Relaxed surfaces of CsSr5N10 (P4/mmm)

Miller indices refer to the conventional cell with roughly a = 3.8 Å, c = 19.7 Å. A slab's termination, or an adsorbate's site, needn't be the most stable one. Unless it was free, the lattice is the bulk crystal's, which may come from another functional.

A (001) slab (2 Cs, 20 N and 10 Sr atoms), relaxed in PBEsol:
32
Lattice="5.3103 0 0 0 5.3103 0 0 0 35.9422" pbc="T T F"
Cs 0 0 8.265
N 0 0 11.094
N 2.655 2.655 11.123
Sr 2.655 0 11.853
Sr 0 2.655 11.853
N 0 0 12.364
N 2.655 2.655 12.372
N 2.655 0 14.24
N 0 2.655 14.24
Sr 0 0 14.841
Sr 2.655 2.655 14.864
N 2.655 0 15.486
N 0 2.655 15.486
N 0 0 17.337
N 2.655 2.655 17.359
Sr 2.655 0 17.971
Sr 0 2.655 17.971
N 0 0 18.583
N 2.655 2.655 18.605
N 2.655 0 20.456
N 0 2.655 20.456
Sr 0 0 21.078
Sr 2.655 2.655 21.101
N 2.655 0 21.702
N 0 2.655 21.702
N 0 0 23.57
N 2.655 2.655 23.578
Sr 2.655 0 24.089
Sr 0 2.655 24.089
N 0 0 24.819
N 2.655 2.655 24.848
Cs 2.655 2.655 27.677

A (111) slab (4 Cs, 40 N and 20 Sr atoms), relaxed in PBEsol with the first 28 atoms held:
64
Lattice="5.3103 0 0 2.6551 19.7416 0 0 0 26.5133" pbc="T T F"
N 5.31 5.65 11.246
Sr 2.655 6.246 11.327
N 5.31 6.885 11.413
N 2.655 8.719 11.662
Sr 5.31 9.335 11.746
N 2.655 9.952 11.829
N 5.31 11.786 12.078
Sr 2.655 12.424 12.165
N 5.31 13.02 12.246
N 2.655 14.898 12.501
Sr 5.31 15.391 12.568
N 2.655 16.149 12.671
Cs 2.655 19.027 13.061
N 5.31 2.164 13.452
Sr 2.655 2.922 13.555
N 5.31 3.415 13.622
N 2.655 5.293 13.877
Sr 5.31 5.889 13.958
N 2.655 6.528 14.044
N 5.31 8.361 14.293
Sr 2.655 8.978 14.377
N 5.31 9.595 14.46
N 2.655 11.429 14.709
Sr 5.31 12.067 14.796
N 2.655 12.663 14.877
N 5.31 14.541 15.132
Sr 2.655 15.034 15.199
N 5.31 15.792 15.302
N 5.31 2.973 8.284
Sr 2.655 3.682 8.431
N 5.31 4.194 8.429
N 2.655 6.047 8.597
N 2.655 7.274 8.749
Sr 5.31 6.645 8.806
N 5.31 9.121 9.035
Sr 2.655 9.709 9.2
N 5.31 10.342 9.202
N 2.655 12.175 9.422
Sr 5.31 12.791 9.631
N 2.655 13.397 9.597
Cs 5.31 19.505 9.65
N 5.31 15.262 9.884
Sr 2.655 15.746 10.047
N 5.31 16.497 10.029
N 2.655 2.525 10.739
Sr 5.31 3.277 11.009
N 2.655 3.778 10.995
N 2.655 1.863 16.062
Sr 5.31 2.576 16.091
N 2.655 3.093 16.221
Cs 5.31 18.609 16.209
N 5.31 4.928 16.529
Sr 2.655 5.547 16.494
N 5.31 6.149 16.702
N 2.655 7.996 16.927
Sr 5.31 8.614 16.924
N 2.655 9.216 17.093
Sr 2.655 11.695 17.326
N 5.31 11.043 17.362
N 5.31 12.266 17.518
N 2.655 14.125 17.733
Sr 5.31 14.645 17.732
N 2.655 15.347 17.972
Cs 2.655 17.554 19.864

A (110) slab (4 Cs, 40 N and 20 Sr atoms), relaxed in PBEsol with the first 32 atoms held:
64
Lattice="5.3103 0 0 0 19.5622 0 0 0 24.3454" pbc="T T F"
Cs 2.655 0 10.845
N 2.655 2.905 10.845
Sr 0 3.67 10.845
N 2.655 4.167 10.845
N 0 6.062 10.845
Sr 2.655 6.664 10.845
N 0 7.308 10.845
N 2.655 9.159 10.845
Sr 0 9.781 10.845
N 2.655 10.403 10.845
N 0 12.254 10.845
Sr 2.655 12.899 10.845
N 0 13.5 10.845
N 2.655 15.395 10.845
Sr 0 15.892 10.845
N 2.655 16.657 10.845
Cs 0 0 13.5
N 0 2.905 13.5
Sr 2.655 3.67 13.5
N 0 4.167 13.5
N 2.655 6.062 13.5
Sr 0 6.664 13.5
N 2.655 7.308 13.5
N 0 9.159 13.5
Sr 2.655 9.781 13.5
N 0 10.403 13.5
N 2.655 12.254 13.5
Sr 0 12.899 13.5
N 2.655 13.5 13.5
N 0 15.395 13.5
Sr 2.655 15.892 13.5
N 0 16.657 13.5
Cs 0 0 7.332
N 0 2.939 8.19
N 0 4.181 8.203
N 2.655 6.065 8.167
N 2.655 7.299 8.161
N 0 9.165 8.183
N 0 10.397 8.183
N 2.655 12.263 8.161
N 2.655 13.498 8.167
N 0 15.381 8.203
N 0 16.623 8.19
Sr 2.655 3.668 8.292
Sr 0 6.667 8.282
Sr 2.655 9.781 8.273
Sr 0 12.895 8.282
Sr 2.655 15.894 8.292
Sr 0 3.668 16.053
N 2.655 4.181 16.143
Sr 2.655 6.667 16.063
Sr 0 9.781 16.072
Sr 2.655 12.895 16.063
N 2.655 15.381 16.143
Sr 0 15.894 16.053
N 2.655 2.939 16.155
N 0 6.065 16.179
N 0 7.299 16.185
N 2.655 9.165 16.162
N 2.655 10.397 16.162
N 0 12.263 16.185
N 0 13.498 16.179
N 2.655 16.623 16.155
Cs 2.655 0 17.014

A (211) slab (7 Cs, 70 N and 35 Sr atoms), relaxed in PBEsol with the first 42 atoms held:
112
Lattice="8.3963 0 0 -3.3585 19.6342 0 0 0 28.3659" pbc="T T F"
Cs 3.359 0.574 12.059
Sr 5.877 10.392 12.059
N 5.877 7.928 12.27
N 0 17.314 12.307
N 5.877 6.686 12.377
N 0 16.057 12.415
Sr 5.877 4.303 12.582
Sr 0 13.57 12.629
N 0 11.083 12.842
N 0 9.843 12.949
Sr 0 7.357 13.162
Sr 2.519 16.624 13.209
N 0 4.87 13.376
N 2.519 14.24 13.414
N 0 3.612 13.484
N 2.519 12.999 13.52
Cs 0 0.718 13.732
Sr 2.519 10.535 13.732
N 2.519 8.071 13.943
N 5.038 17.458 13.98
N 2.519 6.83 14.05
N 5.038 16.201 14.088
Sr 2.519 4.446 14.255
Sr 5.038 13.713 14.302
N 5.038 11.227 14.515
N 5.038 9.987 14.622
Sr 5.038 7.501 14.835
Sr -0.84 16.768 14.882
N 5.038 5.013 15.049
N -0.84 14.384 15.087
N 5.038 3.756 15.157
N -0.84 13.143 15.194
Cs 5.038 0.862 15.405
Sr -0.84 10.679 15.405
N -0.84 8.215 15.617
N -0.84 6.974 15.723
N 1.679 17.602 15.654
N 1.679 16.344 15.761
Sr 7.557 4.59 15.928
Sr 1.679 13.857 15.975
N 1.679 11.371 16.188
N 1.679 10.131 16.295
Cs -0.955 19.278 7.339
N 4.297 13.757 8.419
Sr 4.375 16.183 8.371
N 4.282 12.555 8.488
Sr 4.385 10.094 8.848
N 4.284 7.593 8.907
N 4.296 6.397 9.046
N -1.64 16.949 8.965
N -1.65 15.701 9.141
Sr 4.371 3.984 9.435
Sr -1.653 13.257 9.396
N -1.658 10.788 9.499
N 6.739 9.54 9.602
Cs 6.932 0.423 9.708
Sr 6.747 7.087 9.907
Sr 0.775 16.331 9.947
N 6.759 4.633 10.078
N 0.854 13.928 10.071
N 6.75 3.379 10.175
N 0.85 12.703 10.165
Sr 0.767 10.248 10.474
N 3.356 17.163 10.51
N 0.845 7.774 10.586
N 0.849 6.55 10.699
N 3.339 15.901 10.728
Sr 3.331 13.413 10.919
Sr 0.786 4.159 10.974
N 3.347 10.937 11.089
N 3.346 9.682 11.194
Sr 3.324 7.214 11.444
Sr -2.542 16.473 11.592
N 3.335 4.753 11.696
N 3.346 3.476 11.77
N 5.88 12.849 11.848
N 5.882 14.099 11.75
Sr 1.695 7.648 16.478
Sr 4.212 16.917 16.566
N 1.688 5.172 16.717
N 1.669 3.915 16.908
N 4.202 14.564 16.867
N 4.199 13.309 16.974
Sr 4.23 10.853 17.159
N -1.722 17.715 17.27
N 4.207 8.4 17.391
N -1.717 16.477 17.385
N 4.216 7.144 17.488
Sr -1.621 13.992 17.548
Sr 4.232 4.78 17.585
Cs 1.524 1.059 17.742
N -1.679 11.514 17.865
N -1.679 10.289 17.972
Sr 6.789 7.792 18.078
Sr 0.719 17.034 18.091
N 6.693 5.306 18.359
N 0.798 14.694 18.441
N 6.666 4.065 18.487
N 0.815 13.445 18.551
Sr 0.829 10.986 18.662
N 0.829 8.542 18.965
N 3.108 17.858 18.964
Sr 0.73 4.941 19.136
N 0.817 7.293 19.066
N 3.166 16.664 19.078
Sr 3.151 14.165 19.198
Cs 6.102 1.362 19.59
N 3.292 11.707 19.602
Sr 3.164 8.011 19.715
N 3.293 10.508 19.707
N 3.164 4.355 20.047
N 3.206 5.544 19.999

A (113) slab (5 Cs, 50 N and 25 Sr atoms), relaxed in PBEsol with the first 41 atoms held:
80
Lattice="5.3103 0 0 2.6551 21.1218 0 0 0 31.4025" pbc="T T F"
N 5.31 14.259 12.9
N 2.655 7.481 13.008
N 5.31 0.688 13.108
Sr 2.655 14.719 13.088
Sr 5.31 8.058 13.242
Sr 2.655 1.396 13.397
N 5.31 15.427 13.376
N 2.655 8.634 13.477
N 5.31 1.857 13.584
N 5.31 10.348 14.175
N 2.655 3.612 14.299
Sr 2.655 10.945 14.418
Sr 5.31 4.169 14.526
Cs 5.31 18.118 14.472
N 5.31 11.502 14.645
N 2.655 4.766 14.769
N 2.655 13.257 15.359
N 5.31 6.48 15.467
Sr 5.31 13.718 15.547
N 5.31 20.808 15.567
Sr 2.655 7.056 15.701
N 2.655 14.426 15.835
Sr 5.31 0.395 15.856
N 5.31 7.633 15.936
N 2.655 0.855 16.043
N 2.655 9.347 16.634
N 5.31 2.611 16.758
Sr 5.31 9.944 16.877
Cs 2.655 17.117 16.931
Sr 2.655 3.168 16.985
N 2.655 10.501 17.104
N 5.31 3.765 17.228
N 5.31 12.256 17.818
N 2.655 5.479 17.926
Sr 2.655 12.716 18.006
N 2.655 19.807 18.026
Sr 5.31 6.055 18.16
N 5.31 13.425 18.294
Sr 5.31 20.515 18.315
N 2.655 6.631 18.395
N 2.655 20.976 18.502
N 5.31 2.736 8.293
Cs 5.31 21.013 8.347
Sr 2.655 3.479 8.622
N 5.31 3.897 8.716
N 2.655 5.702 9.384
Sr 5.31 6.193 9.705
N 2.655 6.847 9.844
N 2.655 1.731 10.525
N 5.31 8.531 10.557
Sr 2.655 9.069 10.876
Sr 5.31 2.401 11.004
N 5.31 9.669 11.023
N 2.655 2.864 11.123
Cs 2.655 19.406 11.534
N 2.655 11.383 11.704
N 5.31 4.629 11.816
Sr 5.31 11.94 12.044
Sr 2.655 5.169 12.087
N 2.655 12.532 12.156
N 5.31 5.796 12.281
N 5.31 8.301 19.125
N 2.655 1.599 19.259
Sr 2.655 8.941 19.313
Sr 5.31 2.18 19.361
N 5.31 9.473 19.575
N 2.655 2.748 19.712
N 2.655 11.25 20.221
N 5.31 4.447 20.382
Sr 5.31 11.681 20.358
Cs 5.31 15.452 20.358
Sr 2.655 5.08 20.542
N 2.655 12.416 20.735
N 5.31 5.586 20.852
N 2.655 7.353 21.596
Sr 5.31 7.926 21.7
N 2.655 8.51 22.027
N 5.31 10.203 22.643
Sr 2.655 10.785 22.746
N 5.31 11.365 23.04

A (112) slab (4 Cs, 40 N and 20 Sr atoms), relaxed in PBEsol with the first 26 atoms held:
64
Lattice="5.3103 0 0 0 20.2702 0 0 0 27.6699" pbc="T T F"
Sr 2.655 5.735 11.737
N 0 16.075 11.793
N 0 6.357 11.906
N 2.655 8.143 12.391
Sr 0 8.744 12.554
Cs 0 18.879 12.554
N 2.655 9.344 12.717
N 0 11.131 13.202
N 0 1.412 13.315
Sr 2.655 11.753 13.37
Sr 2.655 2.15 13.515
N 0 12.333 13.528
N 0 2.63 13.645
N 2.655 14.162 14.025
N 2.655 4.459 14.142
Sr 0 14.642 14.155
Sr 0 5.04 14.299
N 2.655 15.38 14.355
N 2.655 5.662 14.468
N 0 7.448 14.953
Sr 2.655 8.048 15.116
Cs 2.655 18.183 15.116
N 0 8.649 15.279
N 2.655 10.435 15.764
N 2.655 0.717 15.877
Sr 0 11.057 15.933
N 0 2.878 8.301
Sr 2.655 3.608 8.535
N 0 4.073 8.593
N 2.655 5.927 9.005
Cs 2.655 20.06 9.056
Sr 0 6.466 9.292
N 2.655 7.121 9.323
N 0 8.895 9.839
Sr 2.655 9.463 10.083
N 0 10.083 10.162
N 2.655 11.88 10.624
N 2.655 2.135 10.659
Sr 0 12.458 10.906
Sr 0 2.835 11.035
N 2.655 13.069 10.952
N 2.655 3.342 11.089
N 0 14.875 11.482
N 0 5.147 11.566
Sr 2.655 15.354 11.676
Sr 0 1.439 15.994
N 2.655 11.645 16.104
N 2.655 1.917 16.188
N 0 13.45 16.581
Sr 2.655 13.958 16.635
N 0 3.723 16.718
Sr 2.655 4.334 16.764
N 0 4.913 17.046
N 0 14.657 17.011
N 2.655 6.709 17.508
Sr 0 7.329 17.587
N 2.655 7.897 17.831
N 0 9.671 18.347
Sr 2.655 10.327 18.378
Cs 0 17.002 18.614
N 0 10.865 18.665
N 2.655 12.719 19.076
Sr 0 13.185 19.135
N 2.655 13.915 19.369

A (210) slab (7 Cs, 70 N and 35 Sr atoms), relaxed in PBEsol with the first 48 atoms held:
112
Lattice="8.3963 0 0 0 19.5622 0 0 0 27.2951" pbc="T T F"
Sr 2.519 3.67 11.549
N 2.519 6.062 11.549
N 2.519 7.308 11.549
Sr 2.519 9.781 11.549
N 2.519 12.254 11.549
N 2.519 13.5 11.549
Sr 2.519 15.892 11.549
Cs 5.038 0 12.388
N 5.038 2.905 12.388
N 5.038 4.167 12.388
Sr 5.038 6.664 12.388
N 5.038 9.159 12.388
N 5.038 10.403 12.388
Sr 5.038 12.899 12.388
N 5.038 15.395 12.388
N 5.038 16.657 12.388
Sr 7.557 3.67 13.228
N 7.557 6.062 13.228
N 7.557 7.308 13.228
Sr 7.557 9.781 13.228
N 7.557 12.254 13.228
N 7.557 13.5 13.228
Sr 7.557 15.892 13.228
Cs 1.679 0 14.067
N 1.679 2.905 14.067
N 1.679 4.167 14.067
Sr 1.679 6.664 14.067
N 1.679 9.159 14.067
N 1.679 10.403 14.067
Sr 1.679 12.899 14.067
N 1.679 15.395 14.067
N 1.679 16.657 14.067
Sr 4.198 3.67 14.907
N 4.198 6.062 14.907
N 4.198 7.308 14.907
Sr 4.198 9.781 14.907
N 4.198 12.254 14.907
N 4.198 13.5 14.907
Sr 4.198 15.892 14.907
Cs 6.717 0 15.747
N 6.717 2.905 15.747
N 6.717 4.167 15.747
Sr 6.717 6.664 15.747
N 6.717 9.159 15.747
N 6.717 10.403 15.747
Sr 6.717 12.899 15.747
N 6.717 15.395 15.747
N 6.717 16.657 15.747
Cs 3.877 0 8.096
N 0.947 6.083 8.199
N 0.929 7.288 8.168
N 0.929 12.275 8.168
N 0.947 13.48 8.199
Sr 1.028 9.781 8.325
Sr 1.037 3.659 8.356
Sr 1.037 15.903 8.356
N 3.4 2.925 9.038
N 3.382 9.155 9.03
N 3.382 10.407 9.03
N 3.4 16.637 9.038
N 3.409 4.188 9.065
Sr 3.39 6.671 9.125
Sr 3.39 12.892 9.125
N 3.409 15.374 9.065
Sr 5.82 3.668 9.948
N 5.887 6.075 9.868
N 5.883 7.305 9.857
N 5.883 12.258 9.857
N 5.887 13.487 9.868
Sr 5.82 15.894 9.948
Sr 5.807 9.781 9.958
Cs 0.132 0 10.161
N 0.002 2.917 10.575
N 8.385 9.151 10.629
N 8.385 10.411 10.629
N 0.002 16.645 10.575
N 8.384 4.193 10.678
Sr 8.365 6.672 10.661
Sr 8.365 12.89 10.661
N 8.384 15.369 10.678
Sr 0.856 3.682 16.608
Sr 0.856 15.88 16.608
N 0.845 6.053 16.696
N 0.84 7.313 16.697
Sr 0.87 9.781 16.671
N 0.84 12.249 16.697
N 0.845 13.509 16.696
Sr 3.417 6.672 17.325
Sr 3.417 12.89 17.325
N 3.327 2.938 17.361
N 3.331 4.181 17.374
N 3.357 9.166 17.427
N 3.357 10.396 17.427
N 3.331 15.381 17.374
N 3.327 16.624 17.361
Cs 3.195 0 18.022
Sr 5.769 3.693 18.138
Sr 5.769 15.869 18.138
Sr 5.861 9.781 18.18
N 5.838 6.06 18.275
N 5.851 7.314 18.279
N 5.851 12.248 18.279
N 5.838 13.502 18.275
Sr 8.19 6.682 18.985
Sr 8.19 12.88 18.985
N 8.173 2.993 19.082
N 8.219 4.194 19.085
N 8.219 15.369 19.085
N 8.173 16.569 19.082
N 8.322 9.179 19.177
N 8.322 10.383 19.177
Cs 7.994 0 19.925

A (213) slab (7 Cs, 70 N and 35 Sr atoms), relaxed in PBEsol with the first 49 atoms held:
112
Lattice="8.3963 0 0 -1.6793 20.2005 0 0 0 30.1892" pbc="T T F"
Sr 2.519 5.857 12.864
Sr 5.038 8.966 12.931
Cs 0 2.094 12.966
Sr -0.84 12.194 12.966
Sr 1.679 15.423 13.002
Sr 4.198 18.531 13.069
N 5.038 6.548 13.553
N 7.557 9.799 13.583
N 1.679 13.006 13.624
N 4.198 16.214 13.665
N 6.717 19.481 13.691
N 5.038 5.326 13.868
N 7.557 8.593 13.894
N 1.679 11.801 13.935
N 4.198 15.008 13.976
N 6.717 18.259 14.006
Sr 7.557 6.276 14.491
Cs 5.038 2.513 14.593
Sr 1.679 9.384 14.557
Sr 4.198 12.613 14.593
Sr 6.717 15.841 14.628
Sr 0.84 18.95 14.695
N 1.679 6.967 15.18
N 4.198 10.218 15.209
N 6.717 13.425 15.251
N 0.84 16.633 15.291
N 3.359 19.9 15.317
N 1.679 5.745 15.494
N 4.198 9.012 15.52
N 6.717 12.22 15.561
N 0.84 15.427 15.602
N 3.359 18.678 15.632
Sr 4.198 6.695 16.117
Cs 1.679 2.931 16.219
Sr 6.717 9.803 16.183
Sr 0.84 13.032 16.219
Sr 3.359 16.26 16.254
Sr 5.877 19.369 16.321
N 6.717 7.386 16.806
N 0.84 10.637 16.836
N 1.679 0.118 16.943
N 3.359 13.844 16.877
N 5.877 17.052 16.918
N 6.717 6.164 17.121
N 0.84 9.43 17.146
N 3.359 12.639 17.187
N 5.877 15.845 17.228
N 0 19.097 17.258
Sr 0.84 7.113 17.743
Sr 5.975 17.162 8.336
Cs 7.972 0.537 8.713
N 5.956 14.827 8.816
N -0.212 18.217 8.976
N 5.946 13.656 9.101
N -0.069 16.988 9.211
Sr 0.015 14.568 9.841
Sr 6.067 11.325 9.869
Sr 2.388 17.683 9.892
N 5.082 18.582 10.257
Cs 3.709 1.253 10.42
N 5.984 8.887 10.355
N 0.028 12.146 10.374
N 2.505 15.345 10.397
N 6.003 7.732 10.69
N 0.036 10.936 10.69
N 2.51 14.153 10.709
N 4.99 17.392 10.717
Sr 4.981 14.965 11.332
Sr 6.114 5.414 11.44
Sr 0.056 8.567 11.399
Sr 2.454 11.794 11.432
Sr -0.878 18.091 11.538
N 5.023 12.563 11.925
N 0.084 6.181 11.996
N 2.551 9.374 11.952
N -0.843 15.775 12.034
N 1.711 19.052 12.01
N 5.036 11.347 12.25
N 0.07 4.969 12.342
N 2.566 8.184 12.253
N -0.839 14.561 12.333
N 1.685 17.832 12.387
Sr 3.364 10.231 17.774
Sr 0.072 16.675 17.78
Sr 5.907 13.477 17.901
Sr 2.426 19.784 17.862
N 6.568 0.412 18.539
Cs 6.795 3.48 18.501
N 3.332 7.848 18.461
N 5.872 11.112 18.544
N -0.008 14.299 18.501
N 2.495 17.513 18.547
N -0.011 13.109 18.805
N 4.916 19.453 18.837
N 3.301 6.662 18.919
N 5.872 9.889 18.853
N 2.506 16.3 18.86
Sr 5.858 7.579 19.336
Sr 0.033 10.676 19.309
Sr 4.863 17.032 19.341
Sr 2.509 13.895 19.371
N -0.086 8.271 19.965
N 2.481 11.562 20.068
N -0.057 7.063 20.23
N 4.982 14.685 20.17
N 2.441 10.358 20.397
N 4.98 13.522 20.482
Cs 3.118 4.481 20.688
Sr 2.295 8.081 20.875
Sr 4.817 11.064 20.913
N 4.765 8.643 21.56
N 4.647 7.464 21.735

A (211) slab (7 Cs, 70 N and 35 Sr atoms), relaxed in PBEsol with the first 43 atoms held:
112
Lattice="8.3963 0 0 -3.3585 19.6342 0 0 0 27.8783" pbc="T T F"
Sr 6.717 7.07 11.856
Sr 0.84 16.337 11.903
N 6.717 4.583 12.07
N 0.84 13.953 12.108
N 6.717 3.325 12.178
N 0.84 12.712 12.214
Cs 6.717 0.431 12.426
Sr 0.84 10.248 12.426
N 0.84 7.784 12.637
N 0.84 6.543 12.744
N 3.359 17.171 12.674
N 3.359 15.913 12.782
Sr 0.84 4.159 12.949
Sr 3.359 13.426 12.996
N 3.359 10.94 13.209
N 3.359 9.7 13.316
Sr 3.359 7.214 13.529
Sr -2.519 16.481 13.576
N 3.359 4.726 13.743
N 5.877 14.097 13.781
N 3.359 3.469 13.851
N 5.877 12.855 13.888
Cs 3.359 0.574 14.099
Sr 5.877 10.392 14.099
N 5.877 7.928 14.311
N 0 17.314 14.348
N 5.877 6.686 14.417
N 0 16.057 14.455
Sr 5.877 4.303 14.622
Sr 0 13.57 14.669
N 0 11.083 14.882
N 0 9.843 14.989
Sr 0 7.357 15.202
Sr 2.519 16.624 15.249
N 0 4.87 15.416
N 0 3.612 15.524
N 2.519 14.24 15.454
N 2.519 12.999 15.561
Cs 0 0.718 15.772
Sr 2.519 10.535 15.772
N 2.519 8.071 15.984
N 5.038 17.458 16.021
N 2.519 6.83 16.09
Cs 2.192 19.574 8.147
N 5.097 10.322 8.153
N 5.097 9.155 8.256
Sr 5.233 6.686 8.648
Sr -0.642 16.102 8.714
N 5.236 4.208 8.8
N -0.723 12.48 8.846
N -0.699 13.675 8.785
N 5.297 3.015 8.942
Sr -0.775 9.956 9.147
N -0.821 7.503 9.258
N 1.72 16.872 9.336
N -0.808 6.255 9.377
N 1.735 15.617 9.477
Sr 7.685 3.901 9.739
Sr 1.742 13.155 9.737
N 1.685 10.669 9.859
N 1.668 9.439 9.962
Cs 1.869 0.273 10.156
Sr 1.614 6.961 10.28
Sr 4.146 16.223 10.304
N 1.716 4.482 10.441
N 4.209 13.811 10.46
N 1.72 3.244 10.563
N 4.202 12.591 10.561
Sr 4.153 10.086 10.725
N 4.188 7.635 10.856
N -1.669 17.021 10.87
N 4.192 6.38 10.972
N -1.694 15.757 11.074
Sr 4.176 4.02 11.279
Sr -1.703 13.281 11.286
N -1.681 10.789 11.469
N 6.715 9.541 11.589
N 5.047 16.192 16.123
Sr 2.544 4.446 16.228
Sr 5.068 13.698 16.343
N 5.068 11.232 16.603
N 5.059 9.981 16.704
Sr 5.075 7.501 16.91
Sr -0.826 16.747 16.911
N 5.062 5.022 17.102
N 5.04 3.757 17.3
N -0.83 14.398 17.262
Sr -0.763 10.686 17.42
N -0.846 13.144 17.438
N 1.617 17.532 17.622
N -0.843 8.205 17.688
N -0.843 6.981 17.769
N 1.63 16.294 17.75
Sr -0.773 4.566 17.888
Sr 1.765 13.801 17.939
Cs 4.84 0.872 18.023
N 1.703 11.327 18.219
N 1.693 10.086 18.308
Sr 4.041 16.862 18.444
Sr 1.658 7.62 18.452
N 1.647 5.147 18.683
N 1.648 3.892 18.818
N 4.17 14.515 18.838
Sr 4.083 10.813 18.998
N 4.223 13.263 18.952
N -1.966 17.792 19.188
N 4.133 8.32 19.346
N -1.922 16.597 19.344
Sr 4.014 4.687 19.45
N 4.101 7.12 19.409
Sr -1.869 14.198 19.603
Cs 1.163 1.205 20.019

A (212) slab (7 Cs, 70 N and 35 Sr atoms), relaxed in PBEsol with the first 43 atoms held:
112
Lattice="8.3963 0 0 1.6793 19.8485 0 0 0 27.8428" pbc="T T F"
N 8.396 4.284 11.836
Sr 5.038 14.418 11.8
N 2.519 8.766 11.919
N 2.519 7.538 12.129
Sr 7.557 17.51 12.121
N 5.038 11.958 12.222
Cs 8.396 1.421 12.328
N 5.038 10.732 12.433
Sr 2.519 5.18 12.534
N 7.557 15.152 12.526
N 7.557 13.924 12.737
N 1.679 18.406 12.819
Sr 5.038 8.272 12.855
N 1.679 17.162 13.033
Sr 7.557 11.487 13.155
N 5.038 5.812 13.278
N 5.038 4.568 13.491
Sr 1.679 14.702 13.455
N 7.557 9.05 13.574
N 7.557 7.822 13.784
Sr 4.198 17.794 13.776
N 1.679 12.242 13.877
Cs 5.038 1.705 13.983
N 1.679 11.016 14.088
Sr 7.557 5.464 14.189
N 4.198 15.436 14.181
N 4.198 14.208 14.392
Sr 1.679 8.556 14.51
N 6.717 18.69 14.474
N 6.717 17.446 14.688
Sr 4.198 11.771 14.81
N 1.679 6.096 14.933
N 1.679 4.852 15.146
Sr 6.717 14.986 15.11
N 4.198 9.334 15.229
N 4.198 8.106 15.439
Sr 9.236 18.079 15.431
N 6.717 12.526 15.532
Cs 1.679 1.989 15.638
N 6.717 11.3 15.743
Sr 4.198 5.748 15.844
N 9.236 15.72 15.836
N 9.236 14.493 16.047
Cs 7.487 0.262 7.945
Sr 1.011 10.53 8.281
N 0.972 8.158 8.615
Sr 3.487 13.726 8.574
N 0.965 6.968 8.811
N 3.326 11.383 8.896
N 7.037 3.454 9.021
Sr 6.025 16.986 8.978
N 3.353 10.144 9.122
N 5.845 14.635 9.251
Sr 0.974 4.598 9.369
N 5.841 13.391 9.424
Sr 3.391 7.734 9.625
N 8.443 17.839 9.594
N 8.423 16.595 9.781
N 7.368 2.751 9.931
Sr 5.772 10.968 9.902
N 3.366 5.292 10.007
Cs 3.754 1.094 10.092
N 3.353 4.057 10.217
Sr 8.298 14.133 10.165
N 5.868 8.503 10.258
N 8.388 11.649 10.406
N 5.87 7.293 10.466
Sr 2.477 17.219 10.52
N 8.379 10.41 10.659
N 2.527 14.85 10.753
Sr 5.809 4.896 10.899
N 2.52 13.619 11.012
Sr 8.357 7.991 11.125
N 5.072 18.133 11.109
N 5.03 16.892 11.4
N 8.347 5.51 11.547
Sr 2.489 11.209 11.5
Sr 6.749 8.827 16.149
N 3.334 19.009 16.067
N 3.393 17.779 16.371
Sr 9.262 12.061 16.509
N 6.734 6.367 16.557
N 6.677 5.122 16.838
Sr 3.413 15.308 16.769
N 0.846 9.659 17.017
Sr 5.949 18.363 17.057
N 3.35 12.829 17.166
N 0.831 8.419 17.28
N 3.356 11.624 17.38
Sr 0.879 6.044 17.452
N 5.896 15.97 17.491
Sr 3.451 9.113 17.74
N 5.878 14.752 17.696
N 8.392 19.218 17.743
Cs 6.227 2.331 17.873
Sr 5.822 12.318 18.044
N 8.397 17.984 17.968
N 2.773 0.725 18.051
N 3.334 6.676 18.165
Sr 8.338 15.56 18.316
N 3.307 5.434 18.37
N 5.855 9.914 18.544
Sr 2.388 18.877 18.493
N 5.892 8.665 18.734
N 8.289 13.083 18.847
N 4.825 19.838 18.921
Sr 5.736 6.299 18.968
N 8.263 11.902 19.037
N 2.442 16.504 19.122
Sr 8.186 9.515 19.378
N 2.437 15.362 19.37
Cs 2.566 3.206 20.057
